Relaxed structures from a DFT study of interstitial Si in Ti5Si3 (P63/mcm)

They can include metastable forms and reference structures, such as a clean host or a free molecule. Learned potentials proposed many of the starting structures, and made any amorphous part.

A periodic cell (54 Si and 90 Ti atoms), relaxed in r2SCAN:
144
Lattice="0 -12.8936 0 11.1662 -6.4468 0 0 0 15.3351" pbc="T T T"
Ti 3.722 -10.745 0
Ti 0 -8.596 0
Ti 7.444 -8.596 0
Ti 0 -4.298 0
Ti 7.444 -4.298 0
Ti 3.722 -2.149 0
Si 9.708 -16.814 1.278
Si 5.986 -15.42 1.278
Ti 8.375 -14.506 1.278
Si 2.917 -12.894 1.278
Ti 5.583 -12.894 1.278
Si 10.361 -12.894 1.278
Ti 0.931 -11.281 1.278
Ti 8.375 -11.281 1.278
Si 5.986 -10.368 1.278
Si 2.264 -8.973 1.278
Si 9.708 -8.973 1.278
Ti 4.653 -8.059 1.278
Ti 1.861 -6.447 1.278
Si 6.639 -6.447 1.278
Ti 9.305 -6.447 1.278
Ti 4.653 -4.835 1.278
Si 2.264 -3.921 1.278
Ti 0.931 -1.612 1.278
Ti 3.722 -10.745 2.556
Ti 0 -8.596 2.556
Ti 7.444 -8.596 2.556
Ti 0 -4.298 2.556
Ti 7.444 -4.298 2.556
Ti 3.722 -2.149 2.556
Ti 10.236 -17.728 3.834
Si 8.902 -15.42 3.834
Ti 6.513 -14.506 3.834
Ti 1.861 -12.894 3.834
Si 4.527 -12.894 3.834
Ti 9.306 -12.894 3.834
Ti 6.513 -11.282 3.834
Si 1.458 -10.368 3.834
Si 8.902 -10.368 3.834
Si 5.18 -8.973 3.834
Ti 2.791 -8.059 3.834
Ti 10.235 -8.059 3.834
Si 0.805 -6.447 3.834
Ti 5.583 -6.447 3.834
Si 8.249 -6.447 3.834
Ti 2.791 -4.835 3.834
Si 5.18 -3.921 3.834
Si 1.458 -2.526 3.834
Ti 3.722 -10.745 5.112
Ti 0 -8.596 5.112
Ti 7.444 -8.596 5.112
Ti 0 -4.298 5.112
Ti 7.444 -4.298 5.112
Ti 3.722 -2.149 5.112
Si 9.708 -16.814 6.39
Si 5.986 -15.42 6.39
Ti 8.375 -14.506 6.39
Si 2.917 -12.894 6.39
Ti 5.583 -12.894 6.39
Si 10.361 -12.894 6.39
Ti 0.931 -11.281 6.39
Ti 8.375 -11.281 6.39
Si 5.986 -10.368 6.39
Si 2.264 -8.973 6.39
Si 9.708 -8.973 6.39
Ti 4.653 -8.059 6.39
Ti 1.861 -6.447 6.39
Si 6.639 -6.447 6.39
Ti 9.305 -6.447 6.39
Ti 4.653 -4.835 6.39
Si 2.264 -3.921 6.39
Ti 0.931 -1.612 6.39
Ti 3.722 -10.745 7.668
Ti 0 -8.596 7.668
Ti 7.444 -8.596 7.668
Ti 0 -4.298 7.668
Ti 7.444 -4.298 7.668
Ti 3.722 -2.149 7.668
Ti 10.236 -17.728 8.945
Si 8.902 -15.42 8.945
Ti 6.513 -14.506 8.945
Ti 1.861 -12.894 8.945
Si 4.527 -12.894 8.945
Ti 9.306 -12.894 8.945
Ti 6.513 -11.282 8.945
Si 1.458 -10.368 8.945
Si 8.902 -10.368 8.945
Si 5.18 -8.973 8.945
Ti 2.791 -8.059 8.945
Ti 10.235 -8.059 8.945
Si 0.805 -6.447 8.945
Ti 5.583 -6.447 8.945
Si 8.249 -6.447 8.945
Ti 2.791 -4.835 8.945
Si 5.18 -3.921 8.945
Si 1.458 -2.526 8.945
Ti 3.722 -10.745 10.223
Ti 0 -8.596 10.223
Ti 7.444 -8.596 10.223
Ti 0 -4.298 10.223
Ti 7.444 -4.298 10.223
Ti 3.722 -2.149 10.223
Si 9.708 -16.814 11.501
Si 5.986 -15.42 11.501
Ti 8.375 -14.506 11.501
Si 2.917 -12.894 11.501
Ti 5.583 -12.894 11.501
Si 10.361 -12.894 11.501
Ti 0.931 -11.281 11.501
Ti 8.375 -11.281 11.501
Si 5.986 -10.368 11.501
Si 2.264 -8.973 11.501
Si 9.708 -8.973 11.501
Ti 4.653 -8.059 11.501
Ti 1.861 -6.447 11.501
Si 6.639 -6.447 11.501
Ti 9.305 -6.447 11.501
Ti 4.653 -4.835 11.501
Si 2.264 -3.921 11.501
Ti 0.931 -1.612 11.501
Ti 3.722 -10.745 12.779
Ti 0 -8.596 12.779
Ti 7.444 -8.596 12.779
Ti 0 -4.298 12.779
Ti 7.444 -4.298 12.779
Ti 3.722 -2.149 12.779
Ti 10.236 -17.728 14.057
Si 8.902 -15.42 14.057
Ti 6.513 -14.506 14.057
Ti 1.861 -12.894 14.057
Si 4.527 -12.894 14.057
Ti 9.306 -12.894 14.057
Ti 6.513 -11.282 14.057
Si 1.458 -10.368 14.057
Si 8.902 -10.368 14.057
Si 5.18 -8.973 14.057
Ti 2.791 -8.059 14.057
Ti 10.235 -8.059 14.057
Si 0.805 -6.447 14.057
Ti 5.583 -6.447 14.057
Si 8.249 -6.447 14.057
Ti 2.791 -4.835 14.057
Si 5.18 -3.921 14.057
Si 1.458 -2.526 14.057

A periodic cell (55 Si and 90 Ti atoms), relaxed in r2SCAN:
145
Lattice="0 -12.8936 0 11.1662 -6.4468 0 0 0 15.3351" pbc="T T T"
Si 7.444 -12.894 0
Ti 3.718 -10.742 0
Ti 0.004 -8.598 0
Ti 7.444 -8.591 0
Ti 0.003 -4.296 0
Ti 7.444 -4.302 0
Ti 3.718 -2.151 0
Si 9.723 -16.841 1.264
Si 5.974 -15.439 1.278
Si 2.886 -12.894 1.264
Si 10.383 -12.894 1.278
Ti 0.93 -11.282 1.282
Si 5.974 -10.348 1.278
Si 2.263 -8.973 1.283
Si 9.723 -8.947 1.264
Ti 4.643 -8.042 1.292
Ti 1.879 -6.447 1.292
Si 6.639 -6.447 1.283
Ti 9.306 -6.447 1.282
Ti 4.643 -4.851 1.292
Si 2.264 -3.921 1.283
Ti 0.93 -1.611 1.282
Ti 8.429 -14.6 1.385
Ti 5.474 -12.894 1.385
Ti 8.429 -11.188 1.385
Ti 7.451 -17.194 2.564
Ti 3.716 -15.038 2.564
Ti 11.165 -15.05 2.564
Ti 3.716 -10.749 2.564
Ti 11.165 -10.737 2.564
Ti 7.451 -8.593 2.564
Ti 10.241 -17.739 3.84
Ti 1.849 -12.894 3.84
Si 1.457 -10.37 3.839
Si 5.181 -8.973 3.827
Ti 2.79 -8.061 3.838
Ti 10.242 -8.048 3.84
Si 0.805 -6.447 3.827
Ti 5.585 -6.447 3.838
Si 8.252 -6.447 3.839
Ti 2.79 -4.833 3.838
Si 5.181 -3.921 3.827
Si 1.457 -2.523 3.839
Si 8.906 -15.426 3.881
Ti 6.512 -14.507 3.859
Si 4.519 -12.894 3.881
Ti 9.307 -12.894 3.859
Ti 6.512 -11.28 3.859
Si 8.906 -10.361 3.881
Ti 3.72 -10.736 5.12
Ti 0.008 -8.594 5.12
Ti 7.438 -8.59 5.12
Ti 0.008 -4.3 5.12
Ti 7.438 -4.304 5.12
Ti 3.72 -2.157 5.12
Si 9.707 -16.813 6.389
Si 5.984 -15.423 6.399
Ti 8.373 -14.504 6.395
Si 2.918 -12.894 6.389
Ti 5.585 -12.894 6.395
Si 10.365 -12.894 6.399
Ti 0.93 -11.282 6.389
Ti 8.373 -11.284 6.395
Si 5.984 -10.364 6.399
Si 2.264 -8.971 6.396
Si 9.707 -8.975 6.389
Ti 4.65 -8.055 6.389
Ti 1.865 -6.447 6.389
Si 6.637 -6.447 6.396
Ti 9.305 -6.447 6.389
Ti 4.65 -4.839 6.389
Si 2.264 -3.922 6.396
Ti 0.93 -1.611 6.389
Ti 3.72 -10.744 7.668
Ti 0.002 -8.597 7.668
Ti 7.444 -8.594 7.668
Ti 0.002 -4.297 7.668
Ti 7.444 -4.3 7.668
Ti 3.72 -2.15 7.668
Ti 10.238 -17.733 8.946
Si 8.904 -15.423 8.936
Ti 6.515 -14.504 8.94
Ti 1.857 -12.894 8.946
Si 4.523 -12.894 8.936
Ti 9.303 -12.894 8.94
Ti 6.514 -11.284 8.94
Si 1.457 -10.369 8.939
Si 8.904 -10.364 8.936
Si 5.181 -8.974 8.946
Ti 2.792 -8.058 8.946
Ti 10.238 -8.055 8.946
Si 0.803 -6.447 8.946
Ti 5.583 -6.447 8.946
Si 8.251 -6.447 8.939
Ti 2.792 -4.835 8.946
Si 5.181 -3.919 8.946
Si 1.457 -2.524 8.939
Ti 3.713 -10.747 10.215
Ti 0.002 -8.604 10.215
Ti 7.45 -8.589 10.215
Ti 0.002 -4.289 10.215
Ti 7.45 -4.304 10.215
Ti 3.713 -2.147 10.215
Si 9.707 -16.814 11.508
Si 5.982 -15.426 11.454
Ti 8.375 -14.507 11.476
Si 2.917 -12.893 11.508
Ti 5.581 -12.893 11.476
Si 10.368 -12.893 11.454
Ti 0.932 -11.28 11.497
Ti 8.375 -11.28 11.476
Si 5.982 -10.361 11.454
Si 2.265 -8.97 11.496
Si 9.707 -8.973 11.508
Ti 4.646 -8.048 11.495
Ti 1.873 -6.447 11.495
Si 6.636 -6.447 11.496
Ti 9.302 -6.447 11.497
Ti 4.646 -4.845 11.495
Si 2.265 -3.923 11.496
Ti 0.932 -1.614 11.497
Ti 3.723 -10.737 12.771
Ti 0.005 -8.591 12.771
Ti 7.437 -8.593 12.771
Ti 0.005 -4.303 12.771
Ti 7.437 -4.3 12.771
Ti 3.723 -2.156 12.771
Ti 10.245 -17.745 14.043
Ti 6.459 -14.6 13.951
Ti 1.842 -12.893 14.043
Ti 9.414 -12.893 13.951
Ti 6.459 -11.188 13.951
Ti 10.245 -8.042 14.043
Si 8.914 -15.439 14.057
Si 4.505 -12.894 14.057
Si 1.458 -10.368 14.052
Si 8.914 -10.348 14.058
Si 5.165 -8.946 14.071
Ti 2.792 -8.058 14.053
Si 0.835 -6.447 14.071
Ti 5.582 -6.447 14.053
Si 8.249 -6.447 14.052
Ti 2.792 -4.835 14.053
Si 5.165 -3.947 14.071
Si 1.458 -2.526 14.052

A periodic cell (55 Si and 90 Ti atoms), relaxed in r2SCAN:
145
Lattice="0 -12.8936 0 11.1662 -6.4468 0 0 0 15.3351" pbc="T T T"
Ti 3.692 -10.724 0.001
Ti 3.692 -2.168 0.001
Ti 8.347 -14.626 1.085
Si 10.252 -12.893 1.141
Ti 8.346 -11.16 1.085
Si 6.619 -6.446 1.215
Si 9.719 -16.83 1.325
Si 5.944 -15.458 1.263
Si 2.929 -12.893 1.273
Ti 5.639 -12.893 1.322
Ti 0.93 -11.286 1.268
Si 5.943 -10.327 1.262
Si 2.223 -8.964 1.324
Si 9.719 -8.956 1.325
Ti 4.612 -8.031 1.264
Ti 1.782 -6.446 1.319
Ti 9.306 -6.446 1.293
Ti 4.612 -4.861 1.264
Si 2.223 -3.928 1.324
Ti 0.93 -1.606 1.268
Ti 7.426 -8.533 2.541
Ti 7.426 -4.359 2.541
Ti 11.097 -14.904 2.582
Ti 11.096 -10.882 2.582
Ti 3.712 -10.742 2.554
Ti 3.712 -2.151 2.554
Ti 8.18 -12.893 2.985
Si 8.847 -15.382 3.768
Ti 1.812 -12.893 3.829
Si 4.491 -12.893 3.827
Si 8.847 -10.403 3.767
Si 1.441 -10.347 3.794
Si 5.169 -8.93 3.812
Ti 5.59 -6.446 3.827
Si 5.169 -3.962 3.812
Si 1.441 -2.545 3.794
Ti 10.215 -17.683 3.856
Ti 6.386 -14.62 3.853
Ti 6.386 -11.166 3.852
Ti 2.821 -8.085 3.868
Ti 10.214 -8.103 3.856
Si 0.994 -6.446 3.912
Si 8.27 -6.446 3.873
Ti 2.821 -4.807 3.868
Si 9.913 -12.893 4.534
Ti 7.458 -17.173 5.106
Ti 3.726 -10.737 5.111
Ti 7.458 -8.613 5.106
Ti 3.726 -2.156 5.111
Ti 0.043 -8.603 5.176
Ti 0.043 -4.289 5.176
Ti 8.435 -14.458 6.336
Ti 8.435 -11.328 6.335
Si 9.713 -16.802 6.424
Si 6.014 -15.399 6.412
Si 2.911 -12.893 6.369
Ti 5.572 -12.893 6.384
Ti 0.936 -11.271 6.391
Si 6.014 -10.386 6.412
Si 2.305 -8.978 6.429
Si 9.713 -8.983 6.424
Ti 4.687 -8.068 6.393
Ti 1.982 -6.446 6.446
Si 6.661 -6.446 6.37
Ti 9.321 -6.446 6.393
Ti 4.687 -4.824 6.393
Si 2.305 -3.914 6.429
Ti 0.936 -1.621 6.391
Si 10.536 -12.893 6.737
Ti 7.451 -17.193 7.666
Ti 3.742 -15.023 7.675
Ti 3.742 -10.762 7.675
Ti 0.053 -8.657 7.717
Ti 7.451 -8.592 7.666
Ti 0.053 -4.236 7.717
Si 8.919 -15.431 8.924
Ti 6.533 -14.503 8.942
Ti 1.887 -12.893 8.948
Ti 6.533 -11.283 8.942
Si 8.919 -10.355 8.924
Ti 5.585 -6.446 8.924
Si 8.256 -6.446 8.948
Ti 10.255 -17.742 8.956
Si 4.551 -12.893 8.964
Ti 9.29 -12.893 9.004
Si 1.486 -10.386 8.975
Si 5.193 -8.978 8.951
Ti 2.807 -8.064 8.972
Ti 10.255 -8.044 8.956
Si 0.813 -6.446 8.956
Ti 2.807 -4.828 8.972
Si 5.193 -3.914 8.951
Si 1.486 -2.506 8.975
Ti 7.457 -17.188 10.214
Ti 3.737 -15.039 10.232
Ti 3.737 -10.747 10.232
Ti 0.01 -8.607 10.236
Ti 7.457 -8.598 10.214
Ti 0.01 -4.285 10.236
Si 9.708 -16.816 11.517
Si 5.992 -15.422 11.488
Ti 8.38 -14.503 11.467
Si 2.927 -12.893 11.508
Ti 5.592 -12.893 11.518
Si 10.373 -12.893 11.483
Ti 0.934 -11.288 11.509
Ti 8.38 -11.283 11.467
Si 5.992 -10.364 11.488
Si 2.273 -8.979 11.513
Si 9.708 -8.97 11.517
Ti 4.654 -8.057 11.5
Ti 1.876 -6.446 11.525
Si 6.637 -6.446 11.469
Ti 9.303 -6.446 11.507
Ti 4.654 -4.835 11.5
Si 2.273 -3.914 11.513
Ti 0.934 -1.605 11.509
Ti 3.731 -15.038 12.787
Ti 3.731 -10.748 12.787
Ti 0.012 -8.588 12.767
Ti 7.427 -8.575 12.764
Ti 0.012 -4.304 12.768
Ti 7.427 -4.317 12.764
Si 8.898 -15.429 13.958
Ti 6.501 -14.518 14.021
Ti 9.275 -12.893 13.975
Ti 6.501 -11.268 14.021
Si 1.451 -10.368 14.044
Si 8.898 -10.356 13.958
Ti 5.579 -6.446 14.026
Si 1.451 -2.524 14.044
Ti 10.235 -17.733 14.067
Ti 1.851 -12.893 14.054
Si 4.522 -12.893 14.089
Si 5.171 -8.965 14.068
Ti 2.776 -8.052 14.074
Ti 10.235 -8.053 14.066
Si 0.774 -6.446 14.09
Si 8.249 -6.446 14.065
Ti 2.776 -4.841 14.074
Si 5.171 -3.927 14.068
Ti 7.457 -17.184 15.319
Ti 11.141 -15.065 15.331
Ti 11.141 -10.721 15.331
Ti 7.457 -8.602 15.319

A periodic cell (55 Si and 90 Ti atoms), relaxed in r2SCAN:
145
Lattice="0 -12.8936 0 11.1662 -6.4468 0 0 0 15.3351" pbc="T T T"
Ti 3.739 -15.035 0.007
Ti 3.826 -10.617 0.035
Ti 7.31 -8.607 0.035
Ti 0.013 -4.293 0.007
Ti 4.11 -7.086 0.439
Si 2.945 -12.871 1.247
Si 9.702 -8.969 1.247
Si 2.287 -8.909 1.22
Si 6.599 -6.419 1.22
Si 9.738 -16.834 1.326
Si 6.036 -15.391 1.265
Ti 8.398 -14.513 1.28
Ti 5.593 -12.935 1.321
Si 10.339 -12.907 1.265
Ti 8.433 -11.295 1.321
Ti 0.979 -11.243 1.309
Ti 9.275 -6.453 1.309
Ti 1.718 -6.396 1.305
Ti 4.708 -4.669 1.305
Si 2.265 -3.891 1.28
Ti 0.926 -1.571 1.282
Si 6.1 -10.534 1.364
Si 4.976 -8.588 1.987
Ti 3.75 -15.044 2.563
Ti 3.756 -10.788 2.629
Ti 0.042 -8.601 2.559
Ti 7.492 -8.631 2.629
Ti 0.015 -4.307 2.563
Ti 7.456 -4.322 2.559
Ti 10.264 -17.745 3.846
Si 8.933 -15.441 3.824
Ti 6.542 -14.542 3.846
Ti 1.892 -12.895 3.844
Ti 9.35 -12.92 3.846
Ti 2.882 -8.089 3.788
Ti 10.249 -8.07 3.844
Ti 5.592 -6.525 3.788
Ti 2.806 -4.827 3.836
Si 1.475 -2.523 3.822
Si 4.562 -12.935 3.882
Ti 6.594 -11.389 3.899
Si 1.491 -10.369 3.877
Si 8.948 -10.403 3.882
Si 0.856 -6.463 3.865
Si 8.262 -6.46 3.877
Si 5.197 -3.957 3.865
Si 5.288 -9.127 4.19
Ti 7.469 -17.198 5.119
Ti 0.021 -8.605 5.119
Ti 0.046 -4.309 5.128
Ti 3.736 -2.178 5.128
Ti 3.715 -10.824 5.17
Ti 7.544 -8.613 5.17
Si 9.731 -16.822 6.401
Si 6.006 -15.436 6.404
Ti 8.396 -14.51 6.377
Si 2.934 -12.929 6.428
Ti 5.605 -12.912 6.425
Si 10.393 -12.904 6.404
Ti 0.948 -11.308 6.409
Ti 8.407 -11.294 6.425
Si 6.009 -10.376 6.409
Si 2.282 -8.995 6.377
Si 9.758 -8.989 6.428
Ti 1.892 -6.465 6.395
Si 6.677 -6.458 6.377
Ti 9.347 -6.459 6.409
Ti 4.681 -4.855 6.395
Si 2.295 -3.943 6.417
Ti 0.963 -1.637 6.402
Ti 4.665 -8.048 6.457
Ti 3.736 -10.761 7.689
Ti 0.029 -8.608 7.667
Ti 7.479 -8.6 7.689
Ti 0.03 -4.311 7.685
Ti 7.468 -4.313 7.667
Ti 3.746 -2.166 7.685
Si 8.921 -15.42 8.922
Si 5.206 -8.986 8.936
Ti 2.815 -8.064 8.92
Si 0.826 -6.456 8.941
Ti 5.604 -6.454 8.919
Si 5.206 -3.927 8.941
Ti 10.255 -17.73 8.96
Ti 6.535 -14.509 8.953
Ti 1.877 -12.902 8.962
Si 4.546 -12.907 8.966
Ti 9.325 -12.898 8.953
Ti 6.541 -11.297 8.978
Si 1.476 -10.371 8.97
Si 8.932 -10.374 8.966
Ti 10.263 -8.06 8.962
Si 8.271 -6.448 8.97
Ti 2.816 -4.845 8.971
Si 1.483 -2.537 8.961
Ti 7.472 -17.169 10.217
Ti 11.161 -15.04 10.217
Ti 3.754 -10.754 10.22
Ti 7.464 -8.612 10.22
Ti 0.028 -4.306 10.24
Ti 3.743 -2.161 10.24
Si 2.272 -8.976 11.411
Ti 4.657 -8.035 11.428
Si 6.665 -6.439 11.411
Si 9.728 -16.817 11.518
Si 6.007 -15.41 11.521
Ti 8.393 -14.504 11.479
Si 2.932 -12.89 11.497
Ti 5.601 -12.879 11.527
Si 10.37 -12.891 11.521
Ti 0.946 -11.286 11.52
Ti 8.381 -11.274 11.527
Si 5.99 -10.343 11.543
Si 9.725 -8.968 11.497
Ti 1.863 -6.445 11.474
Ti 9.329 -6.446 11.52
Ti 4.678 -4.82 11.474
Si 2.281 -3.919 11.542
Ti 0.945 -1.605 11.507
Ti 3.744 -15.009 12.789
Ti 3.709 -10.737 12.784
Ti 11.154 -10.731 12.789
Ti 0.032 -8.606 12.772
Ti 7.472 -8.565 12.784
Ti 7.464 -4.315 12.772
Si 5.146 -8.881 13.929
Ti 2.692 -8.097 13.873
Ti 5.694 -6.364 13.873
Si 8.912 -15.404 14.003
Ti 10.256 -17.732 14.082
Ti 6.537 -14.459 14.052
Ti 1.876 -12.897 14.056
Si 4.533 -12.857 14.112
Ti 9.281 -12.874 14.052
Ti 6.494 -11.216 14.107
Si 1.47 -10.387 14.113
Si 8.895 -10.338 14.112
Ti 10.259 -8.058 14.056
Si 8.289 -6.45 14.113
Si 0.77 -6.432 14.05
Ti 2.839 -4.886 14.11
Si 5.213 -3.867 14.05
Si 1.484 -2.539 14.061
Ti 7.508 -17.147 15.329
Ti 11.124 -15.06 15.329

A periodic cell (55 Si and 90 Ti atoms), relaxed in r2SCAN:
145
Lattice="0 -12.8936 0 11.1662 -6.4468 0 0 0 15.3351" pbc="T T T"
Ti 8.431 -14.603 1.157
Ti 5.476 -12.897 1.157
Ti 8.431 -11.191 1.157
Ti 4.645 -8.045 1.249
Ti 1.881 -6.45 1.249
Ti 4.645 -4.854 1.249
Si 9.725 -16.844 1.278
Si 5.976 -15.442 1.264
Si 2.888 -12.897 1.278
Si 10.385 -12.897 1.264
Ti 0.932 -11.285 1.26
Si 5.976 -10.351 1.264
Si 2.265 -8.976 1.258
Si 9.725 -8.95 1.278
Si 6.641 -6.45 1.258
Ti 9.307 -6.45 1.26
Si 2.265 -3.924 1.258
Ti 0.932 -1.614 1.26
Si 7.446 -12.897 2.541
Ti 3.72 -10.746 2.541
Ti 0.005 -8.601 2.541
Ti 7.446 -8.595 2.541
Ti 0.005 -4.299 2.541
Ti 7.446 -4.305 2.541
Ti 3.72 -2.154 2.541
Ti 10.247 -17.748 3.834
Si 8.915 -15.442 3.819
Ti 1.844 -12.897 3.834
Si 4.507 -12.897 3.819
Si 1.46 -10.371 3.825
Si 8.915 -10.351 3.819
Si 5.167 -8.95 3.805
Ti 2.794 -8.061 3.823
Ti 10.247 -8.046 3.834
Si 0.837 -6.45 3.805
Ti 5.584 -6.45 3.823
Si 8.251 -6.45 3.825
Ti 2.793 -4.839 3.823
Si 5.167 -3.95 3.805
Si 1.46 -2.529 3.825
Ti 6.461 -14.603 3.926
Ti 9.416 -12.897 3.926
Ti 6.461 -11.191 3.926
Ti 3.725 -10.74 5.105
Ti 0.007 -8.594 5.105
Ti 7.439 -8.596 5.105
Ti 0.007 -4.306 5.105
Ti 7.439 -4.303 5.105
Ti 3.725 -2.159 5.105
Si 9.709 -16.817 6.368
Si 5.984 -15.429 6.423
Ti 8.377 -14.51 6.401
Si 2.919 -12.897 6.368
Ti 5.583 -12.897 6.401
Si 10.37 -12.897 6.423
Ti 0.934 -11.283 6.38
Ti 8.377 -11.283 6.401
Si 5.984 -10.364 6.423
Si 2.267 -8.973 6.381
Si 9.709 -8.976 6.368
Ti 4.648 -8.051 6.382
Ti 1.875 -6.45 6.382
Si 6.638 -6.45 6.381
Ti 9.304 -6.45 6.38
Ti 4.648 -4.848 6.382
Si 2.267 -3.926 6.381
Ti 0.934 -1.617 6.38
Ti 3.715 -10.75 7.661
Ti 0.004 -8.607 7.661
Ti 7.452 -8.593 7.661
Ti 0.004 -4.292 7.661
Ti 7.452 -4.307 7.661
Ti 3.715 -2.15 7.661
Ti 10.24 -17.735 8.93
Si 8.906 -15.426 8.941
Ti 6.516 -14.507 8.937
Ti 1.858 -12.897 8.93
Si 4.525 -12.897 8.941
Ti 9.305 -12.897 8.937
Ti 6.516 -11.287 8.937
Si 1.459 -10.372 8.937
Si 8.906 -10.367 8.941
Si 5.183 -8.977 8.93
Ti 2.793 -8.061 8.931
Ti 10.24 -8.058 8.93
Si 0.805 -6.45 8.93
Ti 5.584 -6.45 8.931
Si 8.253 -6.45 8.937
Ti 2.793 -4.838 8.931
Si 5.183 -3.922 8.93
Si 1.459 -2.527 8.937
Ti 3.722 -10.747 10.209
Ti 0.003 -8.6 10.209
Ti 7.446 -8.597 10.209
Ti 0.004 -4.3 10.209
Ti 7.446 -4.303 10.209
Ti 3.722 -2.153 10.209
Si 9.709 -16.816 11.488
Si 5.986 -15.426 11.477
Ti 8.375 -14.507 11.481
Si 2.92 -12.897 11.487
Ti 5.587 -12.897 11.481
Si 10.366 -12.897 11.477
Ti 0.932 -11.285 11.487
Ti 8.375 -11.287 11.481
Si 5.986 -10.367 11.477
Si 2.266 -8.974 11.481
Si 9.709 -8.977 11.487
Ti 4.652 -8.058 11.488
Ti 1.867 -6.45 11.488
Si 6.639 -6.45 11.481
Ti 9.307 -6.45 11.487
Ti 4.652 -4.842 11.488
Si 2.266 -3.925 11.481
Ti 0.932 -1.614 11.487
Ti 3.721 -10.739 12.757
Ti 0.01 -8.597 12.757
Ti 7.44 -8.592 12.757
Ti 0.01 -4.303 12.757
Ti 7.44 -4.307 12.757
Ti 3.721 -2.16 12.757
Ti 10.243 -17.742 14.036
Si 8.908 -15.429 13.995
Ti 6.514 -14.51 14.018
Ti 1.851 -12.897 14.036
Si 4.521 -12.896 13.995
Ti 9.309 -12.897 14.017
Ti 6.514 -11.283 14.017
Si 1.459 -10.373 14.037
Si 8.908 -10.364 13.995
Si 5.182 -8.976 14.05
Ti 2.792 -8.064 14.038
Ti 10.243 -8.051 14.036
Si 0.807 -6.45 14.05
Ti 5.588 -6.45 14.038
Si 8.254 -6.45 14.037
Ti 2.792 -4.836 14.038
Si 5.182 -3.924 14.05
Si 1.459 -2.526 14.037
Ti 3.718 -10.752 15.312
Ti 0 -8.606 15.313
Ti 7.453 -8.596 15.312
Ti 0 -4.294 15.313
Ti 7.453 -4.303 15.313
Ti 3.718 -2.147 15.313
